Relaxed structures from a DFT study of interstitial F at the Frank partial of interstitial type in Si (Fd-3m)

They can include metastable forms and reference structures, such as a clean host or a free molecule. Learned potentials proposed many of the starting structures, and made any amorphous part.

The defect in the dipole's cell (FSi624, net moment 1 μB), relaxed in r2SCAN:
625
Lattice="20.0514 -20.3168 -0.0005 20.2121 20.3168 -0.0013 0 0 15.3992" pbc="T T T"
Si 25.356 -12.393 0.017
Si 18.647 -9.762 0.018
Si 14.115 -9.168 0.004
Si 20.896 -9.011 0.036
Si 14.134 -6.776 0.041
Si 25.552 6.802 0.031
Si 18.796 9.019 0.034
Si 25.575 9.191 -0.001
Si 21.043 9.773 0.013
Si 14.342 12.391 0.018
Si 25.372 -10.05 0.052
Si 27.657 -9.522 0.095
Si 27.656 -7.14 0.108
Si 20.923 -6.659 0.073
Si 29.926 -6.584 0.113
Si 23.203 -5.97 0.091
Si 16.369 -5.902 0.064
Si 29.959 -4.194 0.147
Si 23.247 -3.592 0.127
Si 16.382 -3.522 0.113
Si 25.535 -2.874 0.142
Si 11.8 -2.815 0.118
Si 18.659 -2.74 0.12
Si 27.538 0.519 0.064
Si 21.026 2.752 0.114
Si 23.299 3.542 0.098
Si 16.446 3.601 0.131
Si 23.32 5.922 0.054
Si 16.491 5.977 0.092
Si 9.775 6.559 0.126
Si 18.769 6.669 0.071
Si 12.042 7.132 0.109
Si 12.041 9.509 0.089
Si 14.324 10.048 0.053
Si 18.704 -0.368 0.183
Si 25.397 -0.445 0.171
Si 20.977 0.38 0.177
Si 14.161 2.89 0.16
Si 9.755 4.163 0.173
Si 14.172 0.469 0.274
Si 11.913 -0.298 0.423
Si 8.303 -1.339 1.475
Si 6.016 -1.136 1.602
F 28.159 0.253 1.555
Si 31.269 1.255 1.585
Si 35.865 -1.953 1.747
Si 33.754 -1.133 1.671
Si 5.953 1.125 1.659
Si 33.589 1.125 1.661
Si 3.844 1.956 1.745
Si 22.093 18.351 1.739
Si 19.745 -19.148 1.761
Si 17.556 -16 1.846
Si 6.387 -4.767 1.841
Si 8.505 -3.635 1.84
Si 37.808 1.974 1.75
Si 31.147 3.591 1.846
Si 33.274 4.754 1.844
Si 22.132 16.01 1.837
Si 19.946 19.158 1.76
Si 24.115 -16.061 1.872
Si 19.751 -15.205 1.86
Si 26.44 -13.253 1.941
Si 13.065 -13.229 1.872
Si 19.752 -12.874 1.9
Si 15.252 -12.245 1.892
Si 21.987 -12.144 1.919
Si 15.268 -9.884 1.926
Si 10.809 -9.577 1.893
Si 17.498 -9.024 1.946
Si 10.856 -7.198 1.888
Si 33.338 -4.748 1.908
Si 35.63 -4.253 1.874
Si 6.359 4.739 1.897
Si 28.84 7.21 1.887
Si 22.191 9.035 1.94
Si 28.886 9.59 1.889
Si 24.418 9.896 1.92
Si 17.707 12.151 1.918
Si 24.429 12.252 1.885
Si 19.94 12.885 1.896
Si 13.26 13.244 1.944
Si 26.614 13.225 1.865
Si 19.938 15.216 1.857
Si 28.74 -10.444 2.023
Si 22.011 -9.808 1.958
Si 24.288 -9.181 1.979
Si 31.013 -7.526 2.022
Si 24.315 -6.816 2.012
Si 17.519 -6.661 1.985
Si 26.597 -6.191 2.033
Si 12.978 -6.035 1.97
Si 19.782 -5.883 2.001
Si 12.967 -3.598 2.033
Si 19.815 -3.518 2.039
Si 15.228 -2.74 2.045
Si 24.461 2.763 2.026
Si 19.877 3.53 2.037
Si 26.722 3.616 2.002
Si 19.911 5.894 1.998
Si 26.715 6.054 1.957
Si 13.106 6.201 2.04
Si 22.172 6.674 1.978
Si 15.386 6.822 2.014
Si 8.692 7.494 2.036
Si 15.41 9.185 1.98
Si 17.684 9.816 1.956
Si 10.96 10.421 2.015
Si 26.643 -3.778 2.069
Si 22.104 -2.785 2.054
Si 22.128 -0.408 2.107
Si 17.566 0.42 2.115
Si 24.395 0.368 2.148
Si 17.59 2.796 2.058
Si 10.789 3.155 2.132
Si 13.068 3.795 2.076
Si 28.963 -3.279 2.151
Si 15.302 -0.344 2.171
Si 10.875 0.717 2.423
Si 8.826 -0.068 3.338
Si 5.038 -1.926 3.548
Si 29.086 -1.278 3.454
Si 30.994 0.009 3.55
Si 32.667 -1.627 3.642
Si 7.152 1.596 3.579
Si 34.637 1.924 3.576
Si 20.757 -18.344 3.69
Si 2.885 -1.157 3.654
Si 36.847 -1.149 3.682
Si 2.844 1.155 3.67
Si 36.798 1.165 3.661
Si 18.934 18.355 3.689
Si 20.828 -16.002 3.78
Si 23.045 -15.263 3.799
Si 16.455 -15.236 3.773
Si 16.425 -12.913 3.812
Si 23.076 -12.95 3.841
Si 18.639 -12.102 3.828
Si 11.955 -10.236 3.819
Si 9.707 -6.542 3.803
Si 5.183 -4.215 3.757
Si 9.728 -4.152 3.787
Si 32.262 -3.899 3.836
Si 7.442 3.881 3.819
Si 29.966 4.166 3.797
Si 34.496 4.218 3.758
Si 29.987 6.556 3.807
Si 32.121 7.715 3.802
Si 25.577 9.185 3.845
Si 27.739 10.249 3.814
Si 21.05 12.113 3.824
Si 27.785 12.614 3.794
Si 23.262 12.924 3.806
Si 16.618 12.954 3.841
Si 23.226 15.245 3.767
Si 16.649 15.267 3.802
Si 18.863 16.012 3.778
Si 25.355 -12.394 3.867
Si 25.373 -10.051 3.902
Si 18.649 -9.761 3.867
Si 27.656 -9.522 3.943
Si 14.116 -9.169 3.854
Si 20.899 -9.009 3.885
Si 14.135 -6.776 3.891
Si 20.928 -6.657 3.922
Si 23.209 -5.966 3.939
Si 16.37 -5.902 3.913
Si 23.324 5.917 3.905
Si 16.492 5.977 3.942
Si 18.77 6.669 3.92
Si 25.558 6.793 3.881
Si 18.796 9.019 3.884
Si 12.04 9.514 3.945
Si 21.043 9.773 3.862
Si 14.323 10.048 3.904
Si 14.341 12.39 3.872
Si 27.666 -7.141 3.956
Si 29.954 -6.645 3.986
Si 29.962 -4.279 4.041
Si 23.254 -3.588 3.973
Si 16.384 -3.521 3.962
Si 25.543 -2.875 4.001
Si 11.799 -2.815 3.967
Si 18.662 -2.74 3.969
Si 18.711 -0.367 4.029
Si 20.986 0.379 4.026
Si 21.033 2.752 3.963
Si 27.9 2.846 3.951
Si 14.161 2.89 4.01
Si 23.31 3.537 3.95
Si 16.447 3.601 3.98
Si 9.754 4.163 4.022
Si 9.774 6.559 3.976
Si 12.04 7.135 3.962
Si 25.532 -0.452 4.103
Si 14.172 0.469 4.123
Si 11.911 -0.298 4.272
Si 27.766 0.36 4.397
Si 8.301 -1.339 5.325
Si 31.477 1.356 5.439
Si 6.014 -1.136 5.451
Si 5.951 1.125 5.509
Si 33.749 1.138 5.525
Si 19.743 -19.146 5.611
Si 35.903 -1.963 5.633
Si 33.809 -1.126 5.58
Si 3.841 1.956 5.596
Si 37.806 1.977 5.598
Si 22.091 18.353 5.588
Si 19.944 19.159 5.612
Si 24.115 -16.061 5.721
Si 17.555 -15.998 5.693
Si 19.751 -15.204 5.709
Si 13.082 -13.211 5.724
Si 19.753 -12.872 5.749
Si 15.264 -12.234 5.742
Si 10.808 -9.577 5.742
Si 10.856 -7.198 5.737
Si 6.387 -4.767 5.69
Si 35.637 -4.259 5.73
Si 8.505 -3.635 5.689
Si 31.193 3.653 5.7
Si 6.359 4.739 5.747
Si 33.31 4.78 5.699
Si 28.837 7.213 5.738
Si 28.885 9.592 5.739
Si 24.43 12.25 5.733
Si 19.939 12.885 5.745
Si 26.614 13.225 5.714
Si 19.938 15.216 5.707
Si 22.131 16.012 5.686
Si 26.44 -13.252 5.791
Si 21.988 -12.142 5.768
Si 15.274 -9.877 5.776
Si 22.014 -9.805 5.807
Si 24.291 -9.175 5.828
Si 17.502 -9.019 5.795
Si 17.522 -6.658 5.834
Si 12.978 -6.035 5.819
Si 19.785 -5.881 5.85
Si 33.343 -4.749 5.759
Si 19.912 5.894 5.846
Si 26.712 6.056 5.812
Si 22.173 6.673 5.826
Si 22.192 9.035 5.789
Si 15.409 9.185 5.832
Si 17.683 9.817 5.806
Si 24.419 9.894 5.767
Si 17.707 12.152 5.769
Si 13.263 13.244 5.801
Si 28.741 -10.442 5.873
Si 31.018 -7.533 5.905
Si 24.322 -6.809 5.86
Si 26.606 -6.187 5.881
Si 26.643 -3.774 5.912
Si 12.967 -3.598 5.881
Si 19.818 -3.518 5.889
Si 28.916 -3.099 5.918
Si 22.107 -2.784 5.902
Si 15.228 -2.74 5.893
Si 17.591 2.796 5.906
Si 24.465 2.756 5.881
Si 19.878 3.53 5.884
Si 26.722 3.621 5.866
Si 13.066 3.796 5.925
Si 13.105 6.202 5.89
Si 15.384 6.823 5.864
Si 8.691 7.496 5.886
Si 10.962 10.417 5.884
Si 22.127 -0.408 5.958
Si 15.302 -0.345 6.018
Si 17.568 0.42 5.961
Si 24.394 0.36 6
Si 10.787 3.155 5.981
Si 10.873 0.718 6.271
Si 28.81 -0.681 6.376
Si 8.824 -0.067 7.187
Si 30.876 0.075 7.261
Si 5.037 -1.925 7.398
Si 7.149 1.596 7.429
Si 20.754 -18.343 7.542
Si 32.552 -1.594 7.463
Si 2.882 -1.157 7.505
Si 2.841 1.156 7.521
Si 36.841 1.167 7.534
Si 34.695 1.942 7.462
Si 20.828 -16 7.63
Si 23.045 -15.262 7.649
Si 16.469 -15.227 7.627
Si 5.183 -4.214 7.606
Si 9.728 -4.152 7.636
Si 36.879 -1.146 7.553
Si 29.966 4.17 7.644
Si 34.514 4.232 7.619
Si 27.784 12.615 7.643
Si 23.226 15.248 7.614
Si 18.867 16.009 7.632
Si 18.958 18.351 7.554
Si 16.433 -12.906 7.664
Si 23.078 -12.948 7.691
Si 25.357 -12.39 7.717
Si 18.645 -12.098 7.679
Si 11.955 -10.234 7.668
Si 18.652 -9.757 7.717
Si 14.116 -9.167 7.704
Si 20.901 -9.007 7.735
Si 14.135 -6.775 7.74
Si 9.708 -6.542 7.652
Si 32.251 -3.881 7.674
Si 7.441 3.881 7.669
Si 29.986 6.56 7.655
Si 25.554 6.799 7.73
Si 32.122 7.718 7.65
Si 18.795 9.02 7.732
Si 25.575 9.19 7.695
Si 21.042 9.775 7.709
Si 27.738 10.252 7.663
Si 21.05 12.115 7.673
Si 14.344 12.39 7.725
Si 23.26 12.928 7.652
Si 16.621 12.952 7.696
Si 16.652 15.265 7.658
Si 25.375 -10.045 7.751
Si 27.66 -9.516 7.793
Si 27.662 -7.131 7.806
Si 20.929 -6.656 7.771
Si 29.925 -6.55 7.817
Si 23.209 -5.964 7.788
Si 16.37 -5.902 7.762
Si 29.932 -4.142 7.838
Si 23.254 -3.587 7.824
Si 16.383 -3.522 7.811
Si 25.542 -2.872 7.848
Si 11.799 -2.815 7.816
Si 18.661 -2.74 7.817
Si 21.029 2.752 7.812
Si 27.886 2.852 7.813
Si 23.306 3.538 7.798
Si 16.444 3.601 7.827
Si 23.322 5.918 7.754
Si 16.49 5.977 7.79
Si 9.774 6.559 7.826
Si 18.767 6.67 7.767
Si 12.041 7.131 7.816
Si 12.042 9.508 7.804
Si 14.324 10.048 7.757
Si 18.706 -0.368 7.878
Si 20.98 0.379 7.872
Si 14.159 2.889 7.858
Si 9.754 4.163 7.872
Si 25.52 -0.448 7.963
Si 14.168 0.468 7.969
Si 11.91 -0.298 8.12
Si 27.767 0.35 8.189
Si 8.303 -1.338 9.173
Si 31.399 1.35 9.232
Si 6.015 -1.136 9.301
Si 33.685 1.143 9.344
Si 33.743 -1.119 9.392
Si 5.949 1.125 9.36
Si 3.838 1.957 9.448
Si 22.101 18.35 9.446
Si 19.759 -19.147 9.474
Si 17.563 -15.995 9.548
Si 6.387 -4.765 9.54
Si 8.505 -3.634 9.538
Si 35.853 -1.951 9.463
Si 37.827 1.98 9.469
Si 31.188 3.652 9.547
Si 22.135 16.009 9.538
Si 19.957 19.159 9.473
Si 24.115 -16.06 9.571
Si 19.756 -15.202 9.561
Si 26.44 -13.25 9.641
Si 13.08 -13.209 9.573
Si 19.755 -12.871 9.6
Si 15.264 -12.233 9.592
Si 21.989 -12.142 9.619
Si 15.273 -9.876 9.626
Si 10.809 -9.575 9.591
Si 17.502 -9.02 9.645
Si 10.856 -7.196 9.586
Si 33.331 -4.737 9.602
Si 35.627 -4.251 9.575
Si 6.359 4.741 9.597
Si 33.307 4.782 9.55
Si 28.836 7.217 9.587
Si 22.188 9.04 9.636
Si 28.885 9.595 9.588
Si 24.412 9.908 9.609
Si 17.71 12.149 9.621
Si 24.427 12.26 9.579
Si 19.942 12.883 9.597
Si 26.614 13.227 9.563
Si 13.254 13.254 9.645
Si 19.942 15.214 9.559
Si 28.74 -10.439 9.722
Si 22.012 -9.807 9.657
Si 24.288 -9.178 9.678
Si 31.002 -7.492 9.729
Si 24.313 -6.814 9.711
Si 17.52 -6.658 9.683
Si 26.593 -6.194 9.733
Si 12.978 -6.035 9.668
Si 19.783 -5.882 9.699
Si 12.966 -3.598 9.731
Si 19.814 -3.519 9.738
Si 15.226 -2.741 9.742
Si 24.456 2.759 9.731
Si 19.868 3.533 9.728
Si 26.711 3.635 9.715
Si 19.906 5.896 9.693
Si 26.706 6.069 9.661
Si 13.107 6.197 9.742
Si 22.165 6.679 9.67
Si 15.386 6.821 9.714
Si 8.693 7.497 9.735
Si 15.411 9.183 9.682
Si 17.685 9.815 9.657
Si 10.956 10.443 9.723
Si 26.629 -3.783 9.765
Si 28.907 -3.137 9.817
Si 22.101 -2.785 9.75
Si 22.113 -0.408 9.805
Si 17.556 0.42 9.805
Si 24.376 0.362 9.849
Si 17.584 2.796 9.753
Si 10.788 3.154 9.831
Si 13.068 3.793 9.776
Si 15.295 -0.345 9.865
Si 28.817 -0.697 10.144
Si 10.876 0.716 10.122
Si 8.826 -0.068 11.037
Si 30.86 0.078 11.091
Si 5.046 -1.926 11.251
Si 32.537 -1.59 11.308
Si 7.153 1.596 11.277
Si 34.645 1.932 11.295
Si 20.759 -18.342 11.404
Si 2.894 -1.157 11.358
Si 36.844 -1.146 11.388
Si 2.845 1.156 11.378
Si 36.802 1.167 11.374
Si 18.931 18.353 11.395
Si 20.83 -16 11.483
Si 23.046 -15.262 11.5
Si 16.464 -15.231 11.477
Si 16.429 -12.909 11.514
Si 23.077 -12.948 11.542
Si 18.642 -12.101 11.529
Si 11.955 -10.234 11.518
Si 9.708 -6.54 11.501
Si 5.185 -4.216 11.457
Si 9.728 -4.15 11.486
Si 32.249 -3.878 11.525
Si 7.442 3.881 11.518
Si 29.962 4.172 11.489
Si 34.509 4.226 11.466
Si 29.986 6.562 11.502
Si 32.122 7.719 11.499
Si 25.566 9.212 11.536
Si 27.738 10.256 11.512
Si 21.053 12.113 11.525
Si 27.784 12.619 11.493
Si 23.264 12.924 11.506
Si 16.618 12.955 11.541
Si 23.228 15.244 11.468
Si 16.649 15.268 11.5
Si 18.864 16.011 11.478
Si 25.357 -12.391 11.567
Si 25.373 -10.048 11.602
Si 18.649 -9.76 11.567
Si 27.658 -9.519 11.643
Si 14.116 -9.168 11.554
Si 20.898 -9.01 11.585
Si 14.134 -6.776 11.59
Si 20.923 -6.659 11.621
Si 23.202 -5.969 11.639
Si 16.369 -5.903 11.612
Si 27.879 2.856 11.645
Si 23.282 3.55 11.633
Si 23.31 5.93 11.597
Si 16.492 5.976 11.642
Si 18.769 6.668 11.619
Si 25.534 6.833 11.56
Si 18.797 9.018 11.584
Si 12.039 9.517 11.641
Si 21.044 9.773 11.561
Si 14.323 10.05 11.603
Si 14.34 12.393 11.568
Si 27.655 -7.136 11.656
Si 29.92 -6.559 11.67
Si 29.935 -4.159 11.711
Si 23.242 -3.592 11.674
Si 16.38 -3.523 11.661
Si 25.527 -2.88 11.697
Si 11.799 -2.815 11.667
Si 18.657 -2.741 11.667
Si 18.686 -0.369 11.721
Si 20.948 0.382 11.706
Si 21.013 2.755 11.655
Si 14.161 2.887 11.709
Si 16.446 3.6 11.679
Si 9.755 4.163 11.722
Si 9.775 6.56 11.675
Si 12.04 7.136 11.66
Si 25.503 -0.455 11.797
Si 14.172 0.467 11.822
Si 11.912 -0.298 11.972
Si 27.761 0.33 11.961
Si 8.306 -1.338 13.025
Si 31.364 1.332 13.095
Si 6.02 -1.136 13.153
Si 33.726 -1.122 13.243
Si 5.957 1.125 13.21
Si 33.656 1.14 13.196
Si 19.732 -19.147 13.321
Si 35.841 -1.949 13.311
Si 3.849 1.957 13.298
Si 37.791 1.975 13.316
Si 22.095 18.351 13.288
Si 19.949 19.159 13.31
Si 24.117 -16.06 13.422
Si 17.554 -15.999 13.398
Si 19.75 -15.206 13.412
Si 13.078 -13.214 13.421
Si 15.26 -12.236 13.442
Si 10.808 -9.574 13.441
Si 10.856 -7.195 13.437
Si 6.388 -4.767 13.391
Si 33.339 -4.743 13.446
Si 35.631 -4.251 13.422
Si 8.506 -3.635 13.389
Si 31.185 3.643 13.389
Si 6.361 4.74 13.447
Si 33.304 4.776 13.397
Si 28.836 7.222 13.432
Si 28.885 9.598 13.437
Si 24.43 12.253 13.436
Si 19.941 12.884 13.446
Si 26.615 13.225 13.415
Si 19.939 15.215 13.407
Si 22.132 16.01 13.387
Si 26.441 -13.251 13.491
Si 19.75 -12.875 13.451
Si 21.985 -12.146 13.469
Si 15.271 -9.878 13.476
Si 22.008 -9.81 13.507
Si 24.284 -9.184 13.529
Si 17.5 -9.022 13.495
Si 17.518 -6.66 13.534
Si 12.978 -6.034 13.519
Si 19.78 -5.885 13.55
Si 26.659 3.706 13.493
Si 19.909 5.894 13.547
Si 26.687 6.113 13.479
Si 22.169 6.677 13.526
Si 22.191 9.037 13.49
Si 15.41 9.185 13.529
Si 17.684 9.816 13.506
Si 24.417 9.899 13.469
Si 17.708 12.151 13.468
Si 13.256 13.248 13.492
Si 28.74 -10.441 13.572
Si 31.006 -7.508 13.575
Si 24.306 -6.82 13.561
Si 26.586 -6.206 13.585
Si 26.615 -3.798 13.612
Si 12.967 -3.598 13.582
Si 19.81 -3.521 13.589
Si 22.096 -2.788 13.601
Si 15.227 -2.74 13.594
Si 22.068 -0.41 13.632
Si 24.303 0.374 13.642
Si 17.588 2.796 13.607
Si 24.427 2.775 13.559
Si 19.873 3.531 13.585
Si 13.068 3.794 13.624
Si 13.107 6.2 13.587
Si 15.386 6.822 13.563
Si 8.693 7.496 13.585
Si 10.958 10.432 13.568
Si 28.89 -3.162 13.673
Si 15.3 -0.345 13.72
Si 17.564 0.42 13.664
Si 10.789 3.155 13.681
Si 28.797 -0.714 13.94
Si 10.877 0.717 13.972
Si 8.829 -0.069 14.888
Si 30.815 0.04 14.953
Si 5.04 -1.926 15.098
Si 7.156 1.595 15.129
Si 20.758 -18.343 15.242
Si 32.52 -1.605 15.158
Si 2.885 -1.158 15.204
Si 36.856 -1.147 15.226
Si 2.845 1.155 15.22
Si 36.772 1.165 15.231
Si 34.602 1.921 15.161
Si 18.941 18.353 15.237
Si 20.829 -16.001 15.331
Si 23.045 -15.263 15.349
Si 16.456 -15.237 15.328
Si 5.184 -4.215 15.307
Si 9.728 -4.152 15.337
Si 29.961 4.17 15.324
Si 34.497 4.218 15.319
Si 29.987 6.56 15.35
Si 32.12 7.718 15.347
Si 27.785 12.615 15.345
Si 23.227 15.245 15.317
Si 18.862 16.011 15.327
Si 16.424 -12.914 15.364
Si 23.076 -12.949 15.391
Si 18.637 -12.103 15.379
Si 11.954 -10.234 15.367
Si 9.708 -6.542 15.352
Si 32.265 -3.897 15.372
Si 27.816 2.957 15.387
Si 7.443 3.881 15.368
Si 27.739 10.251 15.365
Si 21.051 12.114 15.374
Si 23.262 12.925 15.357
Si 16.619 12.954 15.39
Si 16.647 15.268 15.351
